Relaxed structures: Pm-3m KMgF3(100) on C2/m Y2Si2O7(110)

5 cells of KMgF3(100) on 3 of Y2Si2O7(110), with [011] along [1-10]; the film is strained by +4.8% and −2.9% in the plane and −0.2% along its normal. The learned potential PET-MAD placed the film on the substrate, for up to three pairs of terminations. DFT then relaxed up to 6 Å on each side of the interface, with the rest of the substrate held and the rest of the film rigid, and the same atoms of each slab alone.

The interface (75 F, 25 K, 25 Mg, 84 O, 24 Si and 24 Y atoms), relaxed in r2SCAN+rVV10:
257
Lattice="-0.6992 5.6056 0 -14.1532 0 0 0 0 53.76" pbc="T T F"
O -9.827 2.728 6.822
O -5.109 2.728 6.822
O -0.392 2.728 6.822
O -11.315 0.401 7.083
O -6.598 0.401 7.083
O -1.88 0.401 7.083
Y -13.017 4.125 7.434
Y -8.299 4.125 7.434
Y -3.581 4.125 7.434
Si -10.653 1.703 7.766
Si -5.935 1.703 7.766
Si -1.217 1.703 7.766
O -11.786 2.684 8.494
O -7.068 2.684 8.494
O -2.35 2.684 8.494
O -9.7 1.182 9.024
O -4.983 1.182 9.024
O -0.265 1.182 9.024
O -13.711 4.527 9.436
O -8.994 4.527 9.436
O -4.276 4.527 9.436
Si -13.89 0.114 10.143
Si -9.172 0.114 10.143
Si -4.455 0.114 10.143
Y -12.261 3.091 10.637
Y -7.544 3.091 10.637
Y -2.826 3.091 10.637
O -11.111 5.031 10.935
O -6.393 5.031 10.935
O -1.676 5.031 10.935
O -12.974 1.02 11.143
O -8.256 1.02 11.143
O -3.538 1.02 11.143
O -10.813 2.363 12.287
O -6.095 2.363 12.287
O -1.378 2.363 12.287
O -13.407 4.017 12.316
O -8.689 4.017 12.316
O -3.971 4.017 12.316
Y -11.533 0.287 12.715
Y -6.815 0.287 12.715
Y -2.098 0.287 12.715
Si -9.889 3.362 13.188
Si -5.171 3.362 13.188
Si -0.453 3.362 13.188
O -10.813 4.506 13.896
O -6.095 4.506 13.896
O -1.378 4.506 13.896
O -13.892 2.48 14.363
O -9.174 2.48 14.363
O -4.457 2.48 14.363
O -12.253 0.454 14.829
O -7.535 0.454 14.829
O -2.818 0.454 14.829
Si -13.177 1.598 15.537
Si -8.46 1.598 15.537
Si -3.742 1.598 15.537
Y -11.533 4.674 16.01
Y -6.815 4.674 16.01
Y -2.098 4.674 16.01
O -9.659 0.944 16.409
O -4.942 0.944 16.409
O -0.224 0.944 16.409
O -12.253 2.597 16.438
O -7.535 2.597 16.438
O -2.818 2.597 16.438
O -10.114 3.926 17.67
O -5.396 3.926 17.67
O -0.678 3.926 17.67
O -12.708 5.58 17.7
O -7.99 5.58 17.7
O -3.272 5.58 17.7
Y -10.834 1.849 18.099
Y -6.116 1.849 18.099
Y -1.398 1.849 18.099
Si -13.907 4.925 18.571
Si -9.19 4.925 18.571
Si -4.472 4.925 18.571
O -14.132 0.463 19.28
O -9.415 0.463 19.28
O -4.697 0.463 19.28
O -13.193 4.043 19.746
O -8.475 4.043 19.746
O -3.757 4.043 19.746
O -11.554 2.017 20.212
O -6.836 2.017 20.212
O -2.119 2.017 20.212
Si -12.478 3.161 20.921
Si -7.76 3.161 20.921
Si -3.043 3.161 20.921
Y -10.135 0.631 21.393
Y -5.417 0.631 21.393
Y -0.699 0.631 21.393
O -13.678 2.506 21.792
O -8.96 2.506 21.792
O -4.242 2.506 21.792
O -11.554 4.16 21.822
O -6.836 4.16 21.822
O -2.119 4.16 21.822
O -4.672 5.49 22.775
O -14.088 5.511 22.977
O -9.373 5.495 23.075
O -11.286 1.526 23.178
O -6.545 1.543 23.177
O -1.814 1.475 23.177
Y -0.654 3.449 23.436
Y -10.078 3.4 23.49
Y -5.331 3.436 23.484
Si -3.091 0.735 23.834
Si -12.516 0.84 24.003
Si -7.726 0.823 24.031
O -3.955 1.843 24.656
O -13.459 1.975 24.721
O -3.372 4.997 24.719
O -8.647 1.944 24.792
O -12.56 5.425 25.113
O -7.705 5.438 25.138
O -1.017 4.227 25.498
O -10.621 3.683 25.616
O -5.787 3.687 25.68
Si -2.384 4.946 26.029
Si -11.728 4.684 26.316
Si -6.844 4.752 26.365
O -1.694 0.831 26.612
Y -4.444 2.296 26.726
Y -14.424 2.463 26.699
Y -9.433 2.285 26.825
O -2.907 3.85 27.108
O -10.213 0.197 27.16
O -5.297 0.289 27.178
O -12.634 3.685 27.21
O -7.838 3.822 27.246
F -13.588 1.269 28.38
F -8.496 1.647 28.846
F -5.854 2.409 28.805
F -0.668 3.487 28.856
F -10.983 1.956 28.961
F -3.38 2.212 28.971
Mg -2.522 3.995 29.041
Mg -12.713 2.834 29.089
Mg -9.971 0.184 29.177
Mg -4.768 0.741 29.229
Mg -7.608 3.426 29.191
F -9.3 4.42 29.423
F -3.882 5.249 29.386
F -11.991 4.472 29.681
F -6.607 4.955 29.707
K -1.815 1.524 31.026
F -13.17 2.347 31.041
F -2.153 4.261 31.034
K -13.732 5.242 31.132
F -9.97 0.411 31.184
F -4.644 1.18 31.171
F -7.661 3.124 31.188
K -7.398 0.559 31.276
K -10.381 2.981 31.263
K -4.971 3.789 31.268
F -3.739 5.556 33.048
Mg -10.101 0.093 33.121
F -0.329 0.608 33.055
Mg -4.583 1.102 33.13
F -11.693 1.171 33.136
Mg -13.197 2.329 33.074
F -3.332 2.76 33.134
Mg -7.692 3.36 33.147
F -0.59 3.423 33.114
F -12.01 4.014 33.095
Mg -2.183 4.448 33.093
F -9.236 4.539 33.106
F -6.484 5.033 33.139
F -6.12 2.246 33.211
F -8.901 1.74 33.264
F -10.101 0.025 35.101
K -7.34 0.586 35.101
F -4.58 1.146 35.101
K -1.819 1.707 35.101
F -13.212 2.267 35.101
K -10.451 2.828 35.101
F -7.69 3.388 35.101
K -4.929 3.949 35.101
F -2.169 4.51 35.101
K -13.561 5.07 35.101
Mg -10.101 0.025 37.072
F -3.025 0.025 37.072
F -0.264 0.586 37.072
F -11.656 1.146 37.072
Mg -4.58 1.146 37.072
F -8.896 1.707 37.072
Mg -13.212 2.267 37.072
F -6.135 2.267 37.072
F -3.374 2.828 37.072
Mg -7.69 3.388 37.072
F -0.614 3.388 37.072
F -12.006 3.949 37.072
F -9.245 4.51 37.072
Mg -2.169 4.51 37.072
F -6.485 5.07 37.072
F -10.101 0.025 39.042
K -7.34 0.586 39.042
F -4.58 1.146 39.042
K -1.819 1.707 39.042
F -13.212 2.267 39.042
K -10.451 2.828 39.042
F -7.69 3.388 39.042
K -4.929 3.949 39.042
F -2.169 4.51 39.042
K -13.561 5.07 39.042
Mg -10.101 0.025 41.012
F -3.025 0.025 41.012
F -0.264 0.586 41.012
F -11.656 1.146 41.012
Mg -4.58 1.146 41.012
F -8.896 1.707 41.012
Mg -13.212 2.267 41.012
F -6.135 2.267 41.012
F -3.374 2.828 41.012
Mg -7.69 3.388 41.012
F -0.614 3.388 41.012
F -12.006 3.949 41.012
F -9.245 4.51 41.012
Mg -2.169 4.51 41.012
F -6.485 5.07 41.012
F -10.103 0.027 42.99
K -7.344 0.585 42.977
F -4.582 1.148 42.99
K -1.822 1.706 42.977
F -13.213 2.269 42.99
K -10.454 2.827 42.977
F -7.692 3.39 42.99
K -4.933 3.948 42.977
F -2.171 4.511 42.99
K -13.564 5.069 42.977
Mg -10.103 0.028 44.977
F -3.028 0.025 44.96
F -0.265 0.587 44.959
F -11.659 1.146 44.96
Mg -4.581 1.149 44.977
F -8.897 1.708 44.959
Mg -13.213 2.27 44.977
F -6.138 2.267 44.96
F -3.375 2.829 44.959
Mg -7.691 3.391 44.977
F -0.617 3.389 44.96
F -12.007 3.95 44.959
F -9.248 4.51 44.96
Mg -2.17 4.512 44.977
F -6.486 5.071 44.959
F -10.105 0.03 46.947
K -7.34 0.59 46.862
F -4.583 1.151 46.947
K -1.819 1.711 46.862
F -13.215 2.272 46.947
K -10.451 2.833 46.862
F -7.693 3.393 46.947
K -4.929 3.954 46.862
F -2.172 4.514 46.947
K -13.561 5.075 46.862

The strained slab of Pm-3m KMgF3(100) alone (75 F, 25 K and 25 Mg atoms), relaxed in r2SCAN+rVV10:
125
Lattice="-0.6992 5.6056 0 -14.1532 0 0 0 0 32" pbc="T T F"
F -3.022 0.03 7.029
F -11.655 1.151 7.032
F -6.132 2.27 7.034
F -0.612 3.398 7.036
F -9.244 4.513 7.037
Mg -10.098 0.033 7.247
F -0.263 0.594 7.218
Mg -4.575 1.152 7.247
F -8.894 1.712 7.218
Mg -13.208 2.277 7.248
F -3.373 2.833 7.223
Mg -7.685 3.395 7.247
F -12.005 3.955 7.22
Mg -2.165 4.518 7.248
F -6.483 5.072 7.22
K -7.339 0.59 9.128
K -1.814 1.714 9.13
K -10.446 2.839 9.123
K -4.927 3.954 9.132
K -13.559 5.079 9.131
F -10.1 0.031 9.178
F -4.577 1.149 9.178
F -13.207 2.274 9.18
F -7.688 3.394 9.178
F -2.167 4.518 9.179
F -3.022 0.028 11.144
F -11.653 1.149 11.145
F -6.131 2.271 11.143
F -3.371 2.833 11.149
F -0.61 3.392 11.141
F -12.003 3.954 11.149
F -9.242 4.513 11.143
Mg -10.097 0.03 11.155
F -0.261 0.59 11.151
Mg -4.576 1.15 11.155
F -8.893 1.711 11.15
Mg -13.206 2.272 11.156
Mg -7.686 3.393 11.155
Mg -2.164 4.515 11.155
F -6.482 5.075 11.15
F -10.097 0.029 13.126
K -7.337 0.59 13.126
F -4.576 1.15 13.126
K -1.815 1.711 13.126
F -13.208 2.271 13.126
K -10.447 2.832 13.126
F -7.686 3.392 13.126
K -4.926 3.953 13.126
F -2.165 4.513 13.126
K -13.557 5.074 13.126
Mg -10.097 0.029 15.096
F -3.021 0.029 15.096
F -0.26 0.59 15.096
F -11.653 1.15 15.096
Mg -4.576 1.15 15.096
F -8.892 1.711 15.096
Mg -13.208 2.271 15.096
F -6.131 2.271 15.096
F -3.37 2.832 15.096
Mg -7.686 3.392 15.096
F -0.61 3.392 15.096
F -12.002 3.953 15.096
F -9.241 4.513 15.096
Mg -2.165 4.513 15.096
F -6.481 5.074 15.096
F -10.097 0.029 17.067
K -7.337 0.59 17.067
F -4.576 1.15 17.067
K -1.815 1.711 17.067
F -13.208 2.271 17.067
K -10.447 2.832 17.067
F -7.686 3.392 17.067
K -4.926 3.953 17.067
F -2.165 4.513 17.067
K -13.557 5.074 17.067
Mg -10.097 0.029 19.037
F -3.021 0.029 19.037
F -0.26 0.59 19.037
F -11.653 1.15 19.037
Mg -4.576 1.15 19.037
F -8.892 1.711 19.037
Mg -13.208 2.271 19.037
F -6.131 2.271 19.037
F -3.37 2.832 19.037
Mg -7.686 3.392 19.037
F -0.61 3.392 19.037
F -12.002 3.953 19.037
F -9.241 4.513 19.037
Mg -2.165 4.513 19.037
F -6.481 5.074 19.037
F -10.099 0.031 21.015
K -7.34 0.589 21.002
F -4.578 1.152 21.015
K -1.818 1.71 21.002
F -13.21 2.273 21.015
K -10.45 2.831 21.002
F -7.688 3.394 21.015
K -4.929 3.952 21.002
F -2.167 4.515 21.015
K -13.56 5.073 21.002
Mg -10.099 0.032 23.002
F -3.024 0.029 22.984
F -0.261 0.591 22.983
F -11.656 1.15 22.984
Mg -4.577 1.153 23.002
F -8.893 1.712 22.983
Mg -13.209 2.274 23.002
F -6.134 2.271 22.984
F -3.372 2.833 22.983
Mg -7.688 3.395 23.002
F -0.613 3.393 22.984
F -12.003 3.954 22.983
F -9.245 4.514 22.984
Mg -2.166 4.516 23.002
F -6.482 5.075 22.983
K -7.337 0.594 24.887
K -1.815 1.715 24.887
K -10.447 2.837 24.887
K -4.925 3.958 24.887
K -13.557 5.079 24.887
F -10.101 0.034 24.971
F -4.579 1.155 24.971
F -13.211 2.276 24.971
F -7.69 3.397 24.971
F -2.168 4.518 24.971

The interface (75 F, 25 K, 25 Mg, 84 O, 24 Si and 24 Y atoms), relaxed in r2SCAN+rVV10:
257
Lattice="-0.6992 5.6056 0 -14.1532 0 0 0 0 53.76" pbc="T T F"
O -9.827 2.728 6.608
O -5.109 2.728 6.608
O -0.392 2.728 6.608
O -11.315 0.401 6.869
O -6.598 0.401 6.869
O -1.88 0.401 6.869
Y -13.017 4.125 7.22
Y -8.299 4.125 7.22
Y -3.581 4.125 7.22
Si -10.653 1.703 7.552
Si -5.935 1.703 7.552
Si -1.217 1.703 7.552
O -11.786 2.684 8.28
O -7.068 2.684 8.28
O -2.35 2.684 8.28
O -9.7 1.182 8.81
O -4.983 1.182 8.81
O -0.265 1.182 8.81
O -13.711 4.527 9.222
O -8.994 4.527 9.222
O -4.276 4.527 9.222
Si -13.89 0.114 9.929
Si -9.172 0.114 9.929
Si -4.455 0.114 9.929
Y -12.261 3.091 10.423
Y -7.544 3.091 10.423
Y -2.826 3.091 10.423
O -11.111 5.031 10.721
O -6.393 5.031 10.721
O -1.676 5.031 10.721
O -12.974 1.02 10.929
O -8.256 1.02 10.929
O -3.538 1.02 10.929
O -10.813 2.363 12.073
O -6.095 2.363 12.073
O -1.378 2.363 12.073
O -13.407 4.017 12.103
O -8.689 4.017 12.103
O -3.971 4.017 12.103
Y -11.533 0.287 12.501
Y -6.815 0.287 12.501
Y -2.098 0.287 12.501
Si -9.889 3.362 12.974
Si -5.171 3.362 12.974
Si -0.453 3.362 12.974
O -10.813 4.506 13.682
O -6.095 4.506 13.682
O -1.378 4.506 13.682
O -13.892 2.48 14.149
O -9.174 2.48 14.149
O -4.457 2.48 14.149
O -12.253 0.454 14.615
O -7.535 0.454 14.615
O -2.818 0.454 14.615
Si -13.177 1.598 15.323
Si -8.46 1.598 15.323
Si -3.742 1.598 15.323
Y -11.533 4.674 15.796
Y -6.815 4.674 15.796
Y -2.098 4.674 15.796
O -9.659 0.944 16.195
O -4.942 0.944 16.195
O -0.224 0.944 16.195
O -12.253 2.597 16.224
O -7.535 2.597 16.224
O -2.818 2.597 16.224
O -10.114 3.926 17.456
O -5.396 3.926 17.456
O -0.678 3.926 17.456
O -12.708 5.58 17.486
O -7.99 5.58 17.486
O -3.272 5.58 17.486
Y -10.834 1.849 17.885
Y -6.116 1.849 17.885
Y -1.398 1.849 17.885
Si -13.907 4.925 18.357
Si -9.19 4.925 18.357
Si -4.472 4.925 18.357
O -14.132 0.463 19.066
O -9.415 0.463 19.066
O -4.697 0.463 19.066
O -13.193 4.043 19.532
O -8.475 4.043 19.532
O -3.757 4.043 19.532
O -11.554 2.017 19.998
O -6.836 2.017 19.998
O -2.119 2.017 19.998
Si -12.478 3.161 20.707
Si -7.76 3.161 20.707
Si -3.043 3.161 20.707
Y -10.135 0.631 21.18
Y -5.417 0.631 21.18
Y -0.699 0.631 21.18
O -13.678 2.506 21.578
O -8.96 2.506 21.578
O -4.242 2.506 21.578
O -11.554 4.16 21.608
O -6.836 4.16 21.608
O -2.119 4.16 21.608
O -9.424 5.511 22.729
O -4.653 5.519 22.705
O -14.134 5.522 22.813
O -11.271 1.53 22.946
O -6.535 1.469 22.978
O -1.871 1.558 22.969
Y -5.34 3.432 23.19
Y -10.086 3.426 23.264
Y -0.679 3.429 23.294
Si -7.801 0.795 23.73
Si -12.495 0.848 23.77
Si -3.091 0.817 23.765
O -4.04 1.903 24.55
O -13.364 2.016 24.522
O -8.631 1.983 24.481
O -8.025 5.213 24.788
O -3.115 5.314 24.765
O -12.578 5.414 24.876
O -5.628 4.156 25.195
O -10.536 3.828 25.435
O -1.151 3.773 25.487
Si -6.914 4.826 25.925
Si -2.338 4.765 26.101
Si -11.636 4.872 26.108
Y -9.249 2.489 26.544
Y -4.998 2.489 26.528
Y -14.079 2.388 26.578
O -0.954 0.435 26.846
O -10.137 0.511 26.778
O -5.887 0.515 26.801
O -7.314 3.538 26.863
O -3.269 3.754 26.977
O -12.546 3.916 27.053
F -9.31 3.173 28.759
F -5.284 2.09 28.97
F -14.317 2.567 28.987
K -5.817 4.75 29.064
K -8.733 0.56 29.16
K -2.743 2.236 29.223
K -14.705 5.383 29.193
F -11.405 0.452 29.326
F -3.276 5.185 29.332
K -11.748 3.155 29.391
F -7.366 2.475 30.896
F -7.69 5.239 30.881
Mg -5.611 1.805 31.014
Mg -8.874 3.618 31.094
F -10.428 4.77 31.126
Mg -11.293 0.378 31.207
F -4.193 0.571 31.206
Mg -14.369 2.674 31.213
F -4.532 3.415 31.245
F -1.751 3.824 31.155
F -13.208 4.317 31.238
Mg -3.292 5.036 31.2
F -1.383 1.07 31.269
F -12.834 1.553 31.299
F -10.043 2.005 31.255
K -8.448 0.936 33.09
F -5.795 1.624 33.07
F -8.782 3.763 33.098
K -6.104 4.455 33.108
F -11.231 0.381 33.164
K -2.976 2.176 33.166
F -14.386 2.717 33.177
K -11.601 3.214 33.171
F -3.306 4.976 33.162
K -14.713 5.492 33.177
Mg -11.251 0.451 35.118
F -4.174 0.451 35.118
F -1.413 1.012 35.118
F -12.806 1.572 35.118
Mg -5.729 1.572 35.118
F -10.045 2.133 35.118
Mg -14.361 2.693 35.118
F -7.284 2.693 35.118
F -4.524 3.254 35.118
Mg -8.84 3.814 35.118
F -1.763 3.814 35.118
F -13.155 4.375 35.118
F -10.395 4.935 35.118
Mg -3.318 4.935 35.118
F -7.634 5.496 35.118
F -11.251 0.451 37.089
K -8.49 1.012 37.089
F -5.729 1.572 37.089
K -2.969 2.133 37.089
F -14.361 2.693 37.089
K -11.6 3.254 37.089
F -8.84 3.814 37.089
K -6.079 4.375 37.089
F -3.318 4.935 37.089
K -14.711 5.496 37.089
Mg -11.251 0.451 39.059
F -4.174 0.451 39.059
F -1.413 1.012 39.059
F -12.806 1.572 39.059
Mg -5.729 1.572 39.059
F -10.045 2.133 39.059
Mg -14.361 2.693 39.059
F -7.284 2.693 39.059
F -4.524 3.254 39.059
Mg -8.84 3.814 39.059
F -1.763 3.814 39.059
F -13.155 4.375 39.059
F -10.395 4.935 39.059
Mg -3.318 4.935 39.059
F -7.634 5.496 39.059
F -11.251 0.451 41.029
K -8.49 1.012 41.029
F -5.729 1.572 41.029
K -2.969 2.133 41.029
F -14.361 2.693 41.029
K -11.6 3.254 41.029
F -8.84 3.814 41.029
K -6.079 4.375 41.029
F -3.318 4.935 41.029
K -14.711 5.496 41.029
Mg -11.25 0.451 43.001
F -4.173 0.452 43.011
F -1.414 1.012 43.004
F -12.805 1.573 43.011
Mg -5.729 1.572 43.001
F -10.045 2.134 43.004
Mg -14.36 2.693 43.001
F -7.284 2.694 43.011
F -4.524 3.255 43.004
Mg -8.839 3.814 43.001
F -1.762 3.815 43.011
F -13.156 4.376 43.004
F -10.394 4.936 43.011
Mg -3.318 4.935 43.001
F -7.634 5.497 43.004
F -11.252 0.453 44.976
K -8.494 1.012 45.017
F -5.731 1.575 44.976
K -2.972 2.134 45.017
F -14.362 2.696 44.976
K -11.604 3.255 45.017
F -8.841 3.817 44.976
K -6.083 4.376 45.017
F -3.32 4.938 44.976
K -14.714 5.497 45.017
Mg -11.253 0.452 46.907
F -1.419 1.014 46.925
Mg -5.731 1.573 46.907
F -10.05 2.135 46.925
Mg -14.363 2.694 46.907
F -4.529 3.256 46.925
Mg -8.842 3.816 46.907
F -13.161 4.377 46.925
Mg -3.32 4.937 46.907
F -7.639 5.498 46.925
F -4.175 0.453 47.126
F -12.807 1.574 47.126
F -7.285 2.695 47.126
F -1.764 3.816 47.126
F -10.396 4.937 47.126

The strained slab of Pm-3m KMgF3(100) alone (75 F, 25 K and 25 Mg atoms), relaxed in r2SCAN+rVV10:
125
Lattice="-0.6992 5.6056 0 -14.1532 0 0 0 0 32" pbc="T T F"
F -11.248 0.459 7.03
F -5.726 1.58 7.03
F -14.358 2.701 7.03
F -8.836 3.822 7.03
F -3.315 4.943 7.03
K -8.486 1.02 7.112
K -2.965 2.141 7.112
K -11.596 3.262 7.112
K -6.075 4.383 7.112
K -14.707 5.504 7.112
Mg -11.247 0.459 8.994
F -4.171 0.458 9.024
F -1.41 1.019 9.015
F -12.803 1.579 9.024
Mg -5.725 1.58 8.994
F -10.042 2.14 9.015
Mg -14.357 2.701 8.994
F -7.281 2.7 9.024
F -4.52 3.261 9.015
Mg -8.836 3.822 8.994
F -1.76 3.821 9.024
F -13.152 4.382 9.015
F -10.392 4.942 9.024
Mg -3.314 4.943 8.994
F -7.631 5.503 9.015
F -11.247 0.458 10.985
K -8.486 1.019 10.997
F -5.725 1.579 10.985
K -2.964 2.14 10.997
F -14.357 2.7 10.985
K -11.596 3.261 10.997
F -8.836 3.821 10.985
K -6.075 4.382 10.997
F -3.314 4.942 10.985
K -14.707 5.503 10.997
Mg -11.246 0.457 12.964
F -4.17 0.457 12.964
F -1.409 1.018 12.964
F -12.801 1.578 12.964
Mg -5.725 1.578 12.964
F -10.041 2.139 12.964
Mg -14.357 2.7 12.964
F -7.28 2.7 12.964
F -4.519 3.26 12.964
Mg -8.835 3.821 12.964
F -1.758 3.821 12.964
F -13.151 4.381 12.964
F -10.39 4.942 12.964
Mg -3.314 4.942 12.964
F -7.63 5.502 12.964
F -11.246 0.457 14.934
K -8.486 1.018 14.934
F -5.725 1.578 14.934
K -2.964 2.139 14.934
F -14.357 2.7 14.934
K -11.596 3.26 14.934
F -8.835 3.821 14.934
K -6.074 4.381 14.934
F -3.314 4.942 14.934
K -14.706 5.502 14.934
Mg -11.246 0.457 16.905
F -4.17 0.457 16.905
F -1.409 1.018 16.905
F -12.801 1.578 16.905
Mg -5.725 1.578 16.905
F -10.041 2.139 16.905
Mg -14.357 2.7 16.905
F -7.28 2.7 16.905
F -4.519 3.26 16.905
Mg -8.835 3.821 16.905
F -1.758 3.821 16.905
F -13.151 4.381 16.905
F -10.39 4.942 16.905
Mg -3.314 4.942 16.905
F -7.63 5.502 16.905
F -11.246 0.457 18.875
K -8.486 1.018 18.875
F -5.725 1.578 18.875
K -2.964 2.139 18.875
F -14.357 2.7 18.875
K -11.596 3.26 18.875
F -8.835 3.821 18.875
K -6.074 4.381 18.875
F -3.314 4.942 18.875
K -14.706 5.502 18.875
Mg -11.246 0.457 20.846
F -1.409 1.019 20.85
Mg -5.724 1.578 20.846
F -10.041 2.14 20.85
Mg -14.356 2.699 20.846
F -4.519 3.261 20.85
Mg -8.834 3.821 20.846
F -13.151 4.382 20.85
Mg -3.313 4.942 20.846
F -7.63 5.503 20.85
F -4.169 0.458 20.857
F -12.8 1.579 20.857
F -7.279 2.7 20.857
F -1.758 3.821 20.857
F -10.389 4.942 20.857
F -11.248 0.46 22.822
F -5.726 1.581 22.822
F -14.358 2.702 22.822
F -8.836 3.823 22.822
F -3.315 4.944 22.822
K -8.489 1.019 22.863
K -2.968 2.14 22.863
K -11.6 3.261 22.863
K -6.078 4.382 22.863
K -14.71 5.503 22.863
Mg -11.248 0.459 24.753
F -1.414 1.02 24.771
Mg -5.727 1.58 24.753
F -10.046 2.141 24.771
Mg -14.358 2.701 24.753
F -4.524 3.262 24.771
Mg -8.837 3.822 24.753
F -13.156 4.383 24.771
Mg -3.316 4.943 24.753
F -7.635 5.504 24.771
F -4.171 0.459 24.972
F -12.802 1.58 24.972
F -7.281 2.701 24.972
F -1.76 3.822 24.972
F -10.391 4.944 24.972
